Relaxed point defects in V6FeSi (Pm-3)

Each is one defect in a periodic cell, named by the atoms that it adds and removes. Nearby atoms may have rearranged, and its site needn't be the most stable one. Unless it was free, the lattice is the bulk crystal's, which may come from another functional.

One V vacancy (Fe8Si8V47, net moment 0.7 μB), relaxed in r2SCAN:
63
Lattice="0 0 -9.309 0 9.309 0 9.309 0 0" pbc="T T T"
Fe 0.02 0 -9.299
Fe 4.643 0 -9.287
V 6.99 1.136 -9.295
V 6.981 3.497 -9.3
Fe 4.661 4.655 -9.306
V 6.981 5.812 -9.3
V 6.99 8.173 -9.295
V 0.011 2.333 -8.163
V 0.011 6.976 -8.163
V 4.649 2.304 -8.149
V 4.649 7.005 -8.149
V 3.276 0 -6.962
V 5.761 0 -6.981
V 8.311 0 -6.989
Si 7 2.288 -6.983
Si 2.334 2.372 -6.98
V 1.138 4.655 -6.981
V 3.527 4.655 -6.982
V 5.818 4.655 -6.987
V 8.174 4.655 -6.984
Si 2.334 6.937 -6.98
Si 7 7.021 -6.983
V 0.011 2.333 -5.801
V 4.655 2.316 -5.812
V 0.011 6.976 -5.801
V 4.655 6.993 -5.812
Fe 0.02 0 -4.666
Fe 4.648 0 -4.673
V 6.991 1.135 -4.671
V 6.983 3.497 -4.668
Fe 0.001 4.655 -4.654
Fe 4.66 4.655 -4.655
V 6.983 5.812 -4.668
V 6.991 8.174 -4.671
V 2.313 1.157 -4.631
V 2.331 3.52 -4.647
V 2.331 5.789 -4.647
V 2.313 8.152 -4.631
V 4.651 2.318 -3.52
V 9.292 2.351 -3.512
V 4.651 6.991 -3.52
V 9.292 6.958 -3.512
V 1.126 0 -2.326
V 3.499 0 -2.328
V 5.793 0 -2.327
V 8.142 0 -2.326
Si 2.325 2.326 -2.326
Si 6.974 2.322 -2.329
V 1.144 4.655 -2.327
V 3.516 4.655 -2.325
V 5.794 4.655 -2.329
V 8.144 4.655 -2.328
Si 2.325 6.983 -2.326
Si 6.974 6.987 -2.329
V 4.652 2.323 -1.136
V 9.293 2.35 -1.143
V 4.652 6.986 -1.136
V 9.293 6.959 -1.143
V 2.314 1.156 -0.023
V 2.332 3.518 -0.006
Fe 0.001 4.655 -0.002
V 2.332 5.791 -0.006
V 2.314 8.153 -0.023

One Fe vacancy (Fe7Si8V48, net moment 1 μB), relaxed in r2SCAN:
63
Lattice="0 0 -9.309 0 9.309 0 9.309 0 0" pbc="T T T"
V 0 2.342 -8.154
V 4.655 2.317 -8.152
V 0 6.967 -8.154
V 4.655 6.992 -8.152
V 1.155 0 -6.967
V 3.507 0 -6.958
V 5.802 0 -6.958
V 8.154 0 -6.967
Si 2.326 2.326 -6.983
Si 6.983 2.326 -6.983
V 1.157 4.655 -6.992
V 3.521 4.655 -6.987
V 5.788 4.655 -6.987
V 8.152 4.655 -6.992
Si 2.326 6.983 -6.983
Si 6.983 6.983 -6.983
V 4.655 2.322 -5.788
V 0 2.351 -5.802
V 0 6.958 -5.802
V 4.655 6.987 -5.788
Fe 0 0 -4.655
Fe 4.655 0 -4.655
V 2.317 1.157 -4.655
V 6.992 1.157 -4.655
V 2.322 3.521 -4.655
V 6.987 3.521 -4.655
Fe 0 4.655 -4.655
Fe 4.655 4.655 -4.655
V 2.322 5.788 -4.655
V 6.987 5.788 -4.655
V 2.317 8.152 -4.655
V 6.992 8.152 -4.655
V 4.655 2.322 -3.521
V 0 2.351 -3.507
V 0 6.958 -3.507
V 4.655 6.987 -3.521
V 3.507 0 -2.351
V 5.802 0 -2.351
V 1.155 0 -2.342
V 8.154 0 -2.342
Si 2.326 2.326 -2.326
Si 6.983 2.326 -2.326
V 1.157 4.655 -2.317
V 3.521 4.655 -2.322
V 5.788 4.655 -2.322
V 8.152 4.655 -2.317
Si 2.326 6.983 -2.326
Si 6.983 6.983 -2.326
V 0 2.342 -1.155
V 4.655 2.317 -1.157
V 0 6.967 -1.155
V 4.655 6.992 -1.157
Fe 4.655 0 0
V 2.342 1.155 0
V 6.967 1.155 0
V 2.351 3.507 0
V 6.958 3.507 0
Fe 0 4.655 0
Fe 4.655 4.655 0
V 2.351 5.802 0
V 6.958 5.802 0
V 2.342 8.154 0
V 6.967 8.154 0

One Si vacancy (Fe8Si7V48), relaxed in r2SCAN:
63
Lattice="0 0 -9.309 0 9.309 0 9.309 0 0" pbc="T T T"
Fe 0.008 0.008 -9.301
Fe 4.647 0.008 -9.301
Fe 0.008 4.647 -9.301
Fe 4.647 4.647 -9.301
V 6.982 5.8 -9.307
V 6.982 8.163 -9.307
V 0 6.982 -8.161
V 4.654 6.982 -8.161
V 4.683 2.327 -8.149
V 9.281 2.327 -8.149
Si 6.982 2.327 -6.982
V 1.16 4.683 -6.982
V 3.494 4.683 -6.982
V 5.781 4.661 -6.982
V 8.182 4.661 -6.982
Si 2.327 6.982 -6.982
Si 6.982 6.982 -6.982
V 1.16 9.281 -6.982
V 3.494 9.281 -6.982
V 5.781 9.303 -6.982
V 8.182 9.303 -6.982
V 4.683 2.327 -5.815
V 9.281 2.327 -5.815
V 0 6.982 -5.803
V 4.654 6.982 -5.803
Fe 0.008 0.008 -4.662
Fe 4.647 0.008 -4.662
V 6.982 1.148 -4.655
V 6.982 3.506 -4.655
Fe 0.008 4.647 -4.662
Fe 4.647 4.647 -4.662
V 6.982 5.8 -4.657
V 6.982 8.163 -4.657
V 2.327 1.16 -4.626
V 2.327 3.494 -4.626
V 2.327 5.781 -4.648
V 2.327 8.182 -4.648
V 4.661 2.327 -3.528
V 9.303 2.327 -3.528
V 0.002 6.982 -3.509
V 4.652 6.982 -3.509
V 1.148 0 -2.327
V 3.506 0 -2.327
V 5.8 0.002 -2.327
V 8.163 0.002 -2.327
Si 2.327 2.327 -2.327
Si 6.982 2.327 -2.327
V 1.148 4.654 -2.327
V 3.506 4.654 -2.327
V 5.8 4.652 -2.327
V 8.163 4.652 -2.327
Si 2.327 6.982 -2.327
Si 6.982 6.982 -2.327
V 4.661 2.327 -1.127
V 9.303 2.327 -1.127
V 0.002 6.982 -1.146
V 4.652 6.982 -1.146
V 6.982 1.148 0
V 2.327 1.16 -0.028
V 2.327 3.494 -0.028
V 6.982 3.506 0
V 2.327 5.781 -0.006
V 2.327 8.182 -0.006
